Relaxed structures from a DFT study of a stack of h-BN on monolayer MoS2

They can include metastable forms and reference structures, such as a clean host or a free molecule. Learned potentials proposed many of the starting structures, and made any amorphous part.

A periodic cell (B126Mo26N126S52), relaxed in r2SCAN+rVV10:
330
Lattice="11.4384 0 0 0 19.8119 0 0 0 16.3476" pbc="T T T"
S 1.695 0.572 1.522
S 10.053 1.334 1.522
S 6.973 2.099 1.523
S 3.896 2.86 1.523
S 0.816 3.621 1.523
S 9.172 4.385 1.524
S 6.093 5.148 1.524
S 3.017 5.909 1.525
S 11.375 6.673 1.525
S 8.293 7.434 1.526
S 5.215 8.194 1.526
S 2.137 8.957 1.526
S 10.495 9.719 1.527
S 7.414 10.478 1.526
S 4.334 11.239 1.526
S 1.254 12.004 1.526
S 9.615 12.764 1.526
S 6.535 13.525 1.525
S 3.453 14.29 1.525
S 0.374 15.052 1.524
S 8.737 15.814 1.524
S 5.656 16.577 1.523
S 2.574 17.339 1.523
S 10.934 18.099 1.522
S 7.856 18.863 1.522
S 4.776 19.625 1.523
Mo 11.373 0.065 3.078
Mo 8.294 0.828 3.078
Mo 5.215 1.59 3.078
Mo 2.135 2.35 3.078
Mo 10.493 3.113 3.079
Mo 7.413 3.877 3.079
Mo 4.335 4.638 3.08
Mo 1.257 5.4 3.08
Mo 9.614 6.163 3.081
Mo 6.534 6.925 3.081
Mo 3.456 7.686 3.082
Mo 0.377 8.449 3.082
Mo 8.734 9.21 3.082
Mo 5.654 9.97 3.082
Mo 2.575 10.734 3.082
Mo 10.934 11.496 3.082
Mo 7.855 12.256 3.082
Mo 4.774 13.019 3.081
Mo 1.694 13.783 3.081
Mo 10.054 14.544 3.08
Mo 6.976 15.306 3.08
Mo 3.894 16.069 3.079
Mo 0.814 16.831 3.079
Mo 9.175 17.592 3.079
Mo 6.096 18.355 3.078
Mo 3.015 19.116 3.078
S 1.695 0.572 4.634
S 10.053 1.333 4.634
S 6.973 2.098 4.634
S 3.895 2.858 4.634
S 0.816 3.619 4.635
S 9.172 4.384 4.635
S 6.093 5.146 4.636
S 3.017 5.908 4.636
S 11.375 6.671 4.637
S 8.293 7.433 4.637
S 5.215 8.193 4.638
S 2.137 8.957 4.638
S 10.495 9.719 4.638
S 7.415 10.478 4.638
S 4.334 11.24 4.638
S 1.254 12.005 4.637
S 9.615 12.766 4.637
S 6.535 13.527 4.637
S 3.453 14.291 4.636
S 0.374 15.054 4.636
S 8.737 15.815 4.636
S 5.656 16.578 4.635
S 2.574 17.34 4.635
S 10.934 18.1 4.635
S 7.856 18.863 4.634
S 4.776 19.625 4.633
B 4.92 6.732 7.941
N 6.282 7.203 7.94
N 3.829 7.676 7.939
B 6.554 8.619 7.944
B 4.103 9.091 7.945
N 5.465 9.564 7.946
B 10.639 16.638 7.938
N 0.563 17.109 7.937
N 9.549 17.581 7.936
B 0.835 18.525 7.94
B 9.822 18.997 7.941
N 11.184 19.47 7.941
B 4.92 0.128 7.956
N 8.733 0.129 7.954
B 2.468 0.601 7.96
N 6.282 0.6 7.951
B 0.018 1.073 7.981
N 3.83 1.072 7.952
N 1.379 1.545 7.986
B 9.006 1.544 7.986
B 6.555 2.015 7.96
N 10.367 2.016 8.014
B 4.102 2.487 7.96
N 7.917 2.487 7.99
B 1.651 2.96 8.011
N 5.465 2.959 7.953
N 3.013 3.431 7.987
B 10.639 3.431 8.047
B 8.189 3.902 8.012
B 5.737 4.374 7.96
B 3.285 4.846 7.982
N 7.1 4.845 7.984
B 0.834 5.317 8.043
N 4.647 5.317 7.952
N 2.195 5.789 8.007
B 9.822 5.788 8.043
B 7.372 6.26 7.978
N 11.183 6.26 8.05
N 8.733 6.731 8.008
B 2.468 7.204 7.976
B 0.017 7.675 8.007
N 1.378 8.147 7.981
B 9.005 8.146 7.983
N 10.366 8.618 7.985
N 7.916 9.091 7.956
B 1.652 9.562 7.962
N 3.014 10.035 7.959
B 10.639 10.034 7.961
N 0.562 10.506 7.956
B 8.188 10.507 7.965
B 5.737 10.979 7.986
N 9.549 10.978 7.956
B 3.287 11.45 7.99
N 7.098 11.451 7.991
B 0.836 11.921 7.964
N 4.648 11.922 8.018
N 2.197 12.393 7.993
B 9.822 12.393 7.963
B 7.37 12.866 8.014
N 11.184 12.865 7.956
B 4.92 13.337 8.049
N 8.732 13.337 7.99
B 2.47 13.808 8.013
B 0.018 14.28 7.961
N 1.38 14.751 7.984
B 9.004 14.752 7.982
B 6.553 15.223 8.042
N 10.366 15.223 7.951
B 4.103 15.694 8.042
N 7.914 15.695 8.005
B 1.653 16.166 7.976
N 5.464 16.166 8.048
N 3.014 16.637 8.005
B 8.187 17.109 7.973
B 5.736 17.581 8.004
B 3.286 18.052 7.978
N 7.098 18.053 7.977
N 4.647 18.524 7.981
N 2.197 18.997 7.951
B 7.371 19.468 7.957
N 0.562 3.902 8.054
N 9.55 4.373 8.054
N 6.281 13.809 8.056
N 3.831 14.279 8.055
N 4.92 0.128 11.251
B 8.733 0.128 11.251
N 2.469 0.6 11.251
B 6.281 0.6 11.251
N 0.018 1.071 11.251
B 3.83 1.072 11.251
B 1.379 1.543 11.252
N 9.005 1.543 11.252
N 6.554 2.015 11.252
B 10.367 2.015 11.252
N 4.103 2.487 11.252
B 7.915 2.487 11.252
N 1.652 2.958 11.252
B 5.464 2.958 11.252
B 3.013 3.43 11.253
N 10.639 3.43 11.253
B 0.562 3.902 11.253
N 8.188 3.902 11.253
N 5.737 4.374 11.253
B 9.55 4.374 11.253
N 3.286 4.845 11.254
B 7.098 4.845 11.254
N 0.835 5.317 11.254
B 4.647 5.317 11.254
B 2.196 5.789 11.254
N 9.822 5.789 11.255
N 7.371 6.261 11.255
B 11.184 6.261 11.255
N 4.92 6.732 11.255
B 8.733 6.732 11.255
N 2.469 7.204 11.255
B 6.281 7.204 11.255
N 0.018 7.676 11.256
B 3.83 7.676 11.256
B 1.379 8.148 11.256
N 9.005 8.148 11.256
N 6.554 8.619 11.256
B 10.367 8.619 11.256
N 4.103 9.091 11.256
B 7.916 9.091 11.256
N 1.652 9.563 11.257
B 5.465 9.562 11.256
B 3.013 10.034 11.256
N 10.639 10.034 11.257
B 0.562 10.506 11.256
N 8.188 10.506 11.257
N 5.737 10.977 11.256
B 9.55 10.978 11.256
N 3.286 11.449 11.256
B 7.099 11.449 11.256
N 0.834 11.921 11.256
B 4.647 11.921 11.256
B 2.196 12.393 11.256
N 9.822 12.393 11.256
N 7.371 12.864 11.256
B 11.184 12.864 11.255
N 4.92 13.336 11.255
B 8.733 13.336 11.255
N 2.468 13.808 11.255
B 6.282 13.808 11.255
N 0.017 14.28 11.255
B 3.83 14.28 11.254
B 1.379 14.751 11.254
N 9.005 14.751 11.254
N 6.554 15.223 11.254
B 10.367 15.223 11.254
N 4.103 15.695 11.253
B 7.916 15.695 11.253
N 1.651 16.166 11.253
B 5.465 16.167 11.253
B 3.013 16.638 11.252
N 10.639 16.638 11.253
B 0.562 17.11 11.252
N 8.188 17.11 11.252
N 5.737 17.582 11.252
B 9.55 17.582 11.252
N 3.286 18.053 11.252
B 7.098 18.053 11.252
N 0.835 18.525 11.252
B 4.648 18.525 11.252
B 2.196 18.997 11.251
N 9.822 18.997 11.251
N 7.371 19.469 11.251
B 11.184 19.468 11.251
B 4.919 0.128 14.547
N 8.732 0.129 14.549
B 2.468 0.601 14.543
B 0.017 1.073 14.522
N 1.379 1.545 14.517
B 9.005 1.544 14.517
B 6.554 2.015 14.543
N 10.367 2.016 14.49
B 4.102 2.487 14.545
N 7.916 2.487 14.514
B 1.65 2.96 14.493
N 3.012 3.431 14.518
B 10.639 3.431 14.459
N 0.562 3.903 14.452
B 8.189 3.902 14.494
B 5.737 4.374 14.546
N 9.55 4.373 14.453
B 3.284 4.846 14.526
N 7.099 4.845 14.524
B 0.833 5.317 14.466
N 2.195 5.789 14.502
B 9.822 5.788 14.466
B 7.371 6.26 14.532
N 11.183 6.26 14.46
N 8.733 6.731 14.502
B 2.467 7.204 14.535
B 0.016 7.675 14.504
N 1.378 8.147 14.531
B 9.004 8.146 14.529
N 10.366 8.618 14.527
B 8.187 10.507 14.548
B 5.736 10.979 14.527
B 3.286 11.45 14.522
N 7.098 11.451 14.522
B 0.835 11.921 14.547
N 4.648 11.922 14.494
N 2.197 12.393 14.518
B 9.821 12.393 14.548
B 7.37 12.866 14.496
B 4.92 13.337 14.461
N 8.731 13.337 14.521
B 2.47 13.808 14.496
N 6.281 13.809 14.454
B 0.018 14.28 14.547
N 3.83 14.279 14.454
N 1.38 14.751 14.524
B 9.003 14.752 14.526
B 6.553 15.223 14.465
B 4.102 15.694 14.465
N 7.914 15.695 14.501
B 1.652 16.166 14.53
N 5.463 16.166 14.458
N 3.013 16.637 14.499
B 8.186 17.11 14.532
B 5.736 17.581 14.501
B 3.285 18.052 14.525
N 7.097 18.053 14.526
N 4.647 18.524 14.522
B 7.37 19.468 14.546
N 6.281 0.6 14.552
N 3.829 1.072 14.551
N 5.464 2.959 14.551
N 4.646 5.317 14.556
B 4.919 6.732 14.569
N 6.282 7.203 14.571
N 3.829 7.676 14.572
B 6.554 8.619 14.568
B 4.102 9.091 14.567
N 7.915 9.091 14.557
B 1.651 9.562 14.55
N 5.464 9.564 14.567
N 3.013 10.035 14.554
B 10.638 10.034 14.552
N 0.562 10.506 14.557
N 9.549 10.978 14.556
N 11.184 12.865 14.554
N 10.366 15.223 14.556
B 10.638 16.638 14.567
N 0.562 17.109 14.568
N 9.548 17.582 14.568
B 0.834 18.525 14.563
N 2.196 18.997 14.552
B 9.821 18.997 14.562
N 11.184 19.47 14.562

A periodic cell (B126Mo26N126S52), relaxed in HSE06+D3(BJ):
330
Lattice="11.4384 0 0 0 19.8119 0 0 0 16.3476" pbc="T T T"
S 1.74 0.355 1.547
S 10.099 1.115 1.547
S 7.019 1.88 1.547
S 3.94 2.641 1.547
S 0.861 3.401 1.547
S 9.217 4.164 1.547
S 6.137 4.928 1.547
S 3.061 5.689 1.547
S 11.42 6.452 1.547
S 8.337 7.215 1.547
S 5.259 7.976 1.546
S 2.182 8.739 1.547
S 10.54 9.502 1.547
S 7.459 10.261 1.547
S 4.38 11.022 1.546
S 1.3 11.786 1.547
S 9.659 12.547 1.547
S 6.58 13.307 1.547
S 3.498 14.07 1.547
S 0.418 14.834 1.547
S 8.78 15.595 1.547
S 5.701 16.358 1.548
S 2.618 17.122 1.547
S 10.978 17.882 1.546
S 7.902 18.645 1.547
S 4.821 19.408 1.547
Mo 8.34 0.61 3.08
Mo 5.26 1.372 3.08
Mo 2.18 2.132 3.08
Mo 10.538 2.894 3.08
Mo 7.458 3.658 3.08
Mo 4.379 4.42 3.08
Mo 1.301 5.181 3.08
Mo 9.658 5.944 3.08
Mo 6.577 6.707 3.08
Mo 3.501 7.468 3.08
Mo 0.422 8.231 3.08
Mo 8.779 8.993 3.08
Mo 5.699 9.753 3.08
Mo 2.62 10.515 3.08
Mo 10.979 11.278 3.08
Mo 7.899 12.038 3.08
Mo 4.819 12.8 3.08
Mo 1.738 13.564 3.08
Mo 10.098 14.325 3.08
Mo 7.02 15.087 3.08
Mo 3.939 15.85 3.08
Mo 0.858 16.613 3.08
Mo 9.22 17.374 3.08
Mo 6.141 18.137 3.08
Mo 3.06 18.899 3.08
Mo 11.418 19.659 3.08
S 1.74 0.355 4.613
S 10.099 1.116 4.614
S 7.019 1.88 4.613
S 3.94 2.641 4.613
S 0.861 3.401 4.613
S 9.217 4.164 4.613
S 6.137 4.928 4.613
S 3.061 5.689 4.613
S 11.42 6.452 4.613
S 8.337 7.215 4.613
S 5.259 7.976 4.614
S 2.182 8.739 4.613
S 10.54 9.502 4.613
S 7.459 10.261 4.613
S 4.379 11.022 4.614
S 1.299 11.786 4.613
S 9.659 12.547 4.613
S 6.58 13.306 4.613
S 3.498 14.07 4.613
S 0.418 14.834 4.613
S 8.78 15.595 4.613
S 5.701 16.358 4.613
S 2.618 17.122 4.613
S 10.978 17.882 4.614
S 7.902 18.645 4.614
S 4.821 19.408 4.613
B 4.906 0.195 7.909
N 8.719 0.197 7.887
B 2.455 0.667 7.899
N 6.268 0.667 7.898
B 0.004 1.14 7.902
N 3.816 1.139 7.892
N 1.365 1.612 7.904
B 8.992 1.612 7.91
B 6.541 2.083 7.897
N 10.354 2.084 7.927
B 4.089 2.555 7.888
N 7.903 2.555 7.92
B 1.637 3.028 7.925
N 5.451 3.026 7.888
N 2.999 3.499 7.905
B 5.724 4.442 7.903
B 3.271 4.914 7.911
N 7.086 4.913 7.936
N 4.634 5.385 7.895
N 2.182 5.857 7.941
B 7.358 6.328 7.94
B 4.906 6.8 7.893
B 2.454 7.272 7.92
N 6.269 7.271 7.903
N 3.816 7.743 7.886
N 1.364 8.215 7.931
B 8.991 8.214 7.947
B 6.541 8.686 7.896
N 10.352 8.686 7.948
B 4.089 9.159 7.881
N 7.902 9.158 7.911
B 1.637 9.63 7.903
N 5.451 9.631 7.878
N 3 10.103 7.887
B 10.625 10.101 7.909
N 0.548 10.573 7.898
B 8.174 10.573 7.899
B 5.723 11.046 7.901
N 9.536 11.045 7.892
B 3.273 11.518 7.91
N 7.085 11.518 7.903
B 0.822 11.989 7.897
N 4.634 11.99 7.926
N 2.184 12.461 7.919
B 9.808 12.461 7.888
B 7.356 12.934 7.925
N 11.171 12.932 7.888
N 8.718 13.405 7.905
B 2.456 13.876 7.95
B 0.005 14.348 7.903
N 1.367 14.819 7.936
B 8.991 14.82 7.911
N 10.353 15.291 7.895
N 7.901 15.763 7.941
B 1.639 16.234 7.94
B 10.626 16.706 7.893
N 0.55 17.177 7.903
B 8.173 17.178 7.92
N 9.535 17.649 7.886
B 3.272 18.12 7.947
N 7.084 18.121 7.931
B 0.822 18.592 7.896
N 4.633 18.592 7.949
N 2.183 19.064 7.911
B 9.808 19.065 7.881
B 7.357 19.536 7.904
N 11.17 19.537 7.878
B 10.626 3.499 7.965
N 0.548 3.971 7.968
B 8.176 3.97 7.95
N 9.537 4.442 7.988
B 0.82 5.386 7.974
B 9.809 5.856 7.994
N 11.169 6.328 7.998
N 8.719 6.799 7.975
B 0.003 7.743 7.963
B 4.906 13.405 7.965
N 6.268 13.877 7.968
N 3.817 14.348 7.988
B 6.539 15.292 7.974
B 4.089 15.762 7.994
N 5.45 16.234 7.998
N 3 16.705 7.975
B 5.722 17.649 7.963
N 4.905 0.196 11.254
B 8.718 0.196 11.254
N 2.454 0.667 11.254
B 6.267 0.667 11.254
N 0.003 1.139 11.254
B 3.816 1.139 11.254
B 1.365 1.611 11.254
N 8.99 1.611 11.254
N 6.539 2.082 11.254
B 10.352 2.082 11.254
N 4.088 2.554 11.254
B 7.901 2.554 11.254
N 1.637 3.026 11.254
B 5.45 3.026 11.254
B 2.999 3.497 11.254
N 10.624 3.497 11.254
B 0.548 3.969 11.254
N 8.173 3.969 11.254
N 5.722 4.441 11.254
B 9.535 4.441 11.254
N 3.271 4.912 11.254
B 7.084 4.912 11.254
N 0.82 5.384 11.254
B 4.633 5.384 11.254
B 2.182 5.856 11.254
N 9.807 5.856 11.254
N 7.356 6.328 11.254
B 11.169 6.328 11.254
N 4.905 6.799 11.254
B 8.718 6.8 11.254
N 2.454 7.271 11.254
B 6.267 7.271 11.254
N 0.003 7.743 11.254
B 3.816 7.743 11.254
B 1.365 8.215 11.254
N 8.99 8.215 11.254
N 6.539 8.686 11.254
B 10.352 8.686 11.254
N 4.088 9.158 11.254
B 7.901 9.158 11.254
N 1.637 9.63 11.254
B 5.45 9.63 11.254
B 2.999 10.101 11.254
N 10.624 10.102 11.254
B 0.548 10.573 11.254
N 8.174 10.573 11.254
N 5.722 11.045 11.254
B 9.535 11.045 11.254
N 3.271 11.517 11.254
B 7.084 11.517 11.254
N 0.82 11.988 11.254
B 4.633 11.988 11.254
B 2.182 12.46 11.254
N 9.808 12.46 11.254
N 7.357 12.932 11.254
B 11.169 12.932 11.254
N 4.905 13.403 11.254
B 8.718 13.403 11.254
N 2.454 13.875 11.254
B 6.267 13.875 11.254
N 0.003 14.347 11.254
B 3.816 14.347 11.254
B 1.365 14.819 11.254
N 8.991 14.819 11.254
N 6.54 15.29 11.254
B 10.352 15.29 11.254
N 4.088 15.762 11.254
B 7.901 15.762 11.254
N 1.637 16.234 11.254
B 5.45 16.234 11.254
B 2.999 16.705 11.254
N 10.624 16.705 11.254
B 0.548 17.177 11.254
N 8.174 17.177 11.254
N 5.722 17.649 11.254
B 9.535 17.649 11.254
N 3.271 18.121 11.254
B 7.084 18.121 11.254
N 0.82 18.592 11.254
B 4.633 18.592 11.254
B 2.182 19.064 11.254
N 9.807 19.064 11.254
N 7.356 19.536 11.254
B 11.169 19.536 11.254
B 10.625 3.499 14.543
N 0.548 3.971 14.54
N 9.536 4.442 14.52
B 0.82 5.386 14.534
B 9.808 5.856 14.514
N 11.169 6.328 14.51
N 8.719 6.799 14.532
B 0.003 7.743 14.545
B 4.906 13.405 14.543
N 6.267 13.877 14.54
N 3.817 14.348 14.52
B 6.539 15.291 14.534
B 4.089 15.762 14.514
N 5.45 16.234 14.51
N 3 16.705 14.533
B 5.722 17.649 14.545
B 4.905 0.195 14.599
N 8.718 0.197 14.621
B 2.454 0.667 14.609
N 6.267 0.667 14.61
B 0.004 1.14 14.606
N 3.816 1.139 14.616
N 1.365 1.612 14.604
B 8.992 1.612 14.598
B 6.541 2.083 14.611
N 10.353 2.084 14.581
B 4.089 2.555 14.62
N 7.903 2.555 14.588
B 1.637 3.028 14.583
N 5.451 3.026 14.62
N 2.999 3.499 14.603
B 8.175 3.97 14.558
B 5.724 4.442 14.605
B 3.271 4.914 14.597
N 7.086 4.913 14.572
N 4.633 5.385 14.612
N 2.181 5.857 14.567
B 7.358 6.328 14.568
B 4.906 6.8 14.615
B 2.454 7.272 14.588
N 6.268 7.271 14.604
N 3.816 7.743 14.622
N 1.364 8.215 14.576
B 8.991 8.214 14.56
B 6.54 8.686 14.612
N 10.352 8.686 14.559
B 4.089 9.159 14.627
N 7.902 9.158 14.597
B 1.637 9.63 14.604
N 5.451 9.631 14.63
N 2.999 10.102 14.62
B 10.625 10.101 14.598
N 0.548 10.573 14.61
B 8.174 10.573 14.609
B 5.723 11.046 14.606
N 9.535 11.045 14.616
B 3.272 11.518 14.597
N 7.085 11.518 14.604
B 0.821 11.989 14.611
N 4.634 11.99 14.581
N 2.184 12.461 14.588
B 9.808 12.461 14.62
B 7.356 12.934 14.583
N 11.17 12.932 14.62
N 8.718 13.405 14.603
B 2.456 13.876 14.558
B 0.005 14.348 14.605
N 1.367 14.819 14.572
B 8.99 14.82 14.596
N 10.353 15.291 14.612
N 7.9 15.763 14.567
B 1.639 16.234 14.568
B 10.625 16.706 14.615
N 0.549 17.177 14.605
B 8.173 17.178 14.588
N 9.535 17.649 14.622
B 3.272 18.12 14.561
N 7.083 18.121 14.577
B 0.821 18.592 14.612
N 4.633 18.592 14.559
N 2.183 19.064 14.597
B 9.808 19.065 14.627
B 7.356 19.536 14.604
N 11.17 19.537 14.63
